HgIrCl6 (C2)

The starting structure is a guess, made by putting other elements into another crystal's structure, and relaxing or resizing it with learned potentials.

VASP relaxed the cell in r2SCAN+D3(BJ), with PBE PAW potentials (Cl, Ir, Hg), a 450 eV cutoff, Gaussian smearing of 0.1 eV. That geometry also served for BEEF-vdW (VASP). A copy was also relaxed with rev-vdW-DF2 (VASP).

Computing times, on virtual CPUs of a shared Intel Xeon server
Method | k-points | One run
r2SCAN+D3(BJ) (VASP) | 7×7×7 | not given
r2SCAN+D3(BJ) (GPAW) | 7×7×7 | 12 min on 8 CPUs
rev-vdW-DF2 (VASP) | 7×7×7 | not given
BEEF-vdW (VASP) | 7×7×7 | not given
One run is the wall time to compute the 8-atom cell from scratch, at fixed geometry with those k-points, plus any analysis of its bands, orbitals and charges, which differs between methods.

r2SCAN+D3(BJ) tends to overstate a metal's moments. r2SCAN+D3(BJ) often misses the gap of magnetic compounds like this one. BEEF-vdW is a GGA with nonlocal correlation for dispersion forces, fitted with surface chemistry in mind. The density of states is a broadened average over interpolated bands, and can be 20% or more from the value at the Fermi level itself. The spins were started parallel, and another order may lie lower. The k-mesh alone can make changes of about 3% in the density of states, so its trend here is hardly resolved.

The crystal is monoclinic (C2). Its primitive cell in POSCAR format:
HgIrCl6
1.0
3.2316 -5.6202 -0.0203
3.2316 5.6202 -0.0203
-2.1662 0 5.5462
Cl Ir Hg
6 1 1
Direct
0.8902 0.5479 0.7685
0.4521 0.1098 0.2315
0.7443 0.702 0.247
0.298 0.2557 0.753
0.0419 0.4139 0.2491
0.5861 0.9581 0.7509
0.6685 0.3315 0
0.9984 0.0016 0

Formation energy (eV/atom): r2SCAN+D3(BJ) gives −0.695
Spin moment per atom (μB): r2SCAN+D3(BJ) gives 0.12, rev-vdW-DF2 gives 0.05, BEEF-vdW gives 0.11
Volume per atom (Å³): r2SCAN+D3(BJ) gives 25.12
Density of states at E_F (states/eV per atom): r2SCAN+D3(BJ) gives 0.58, rev-vdW-DF2 gives 0.86, BEEF-vdW gives 0.73

It has no band gap in r2SCAN+D3(BJ), and the states at the Fermi level are mainly Ir d and Cl p. The hybrid HSE06+D3(BJ) in the program VASP has no result, as it failed a test of convergence.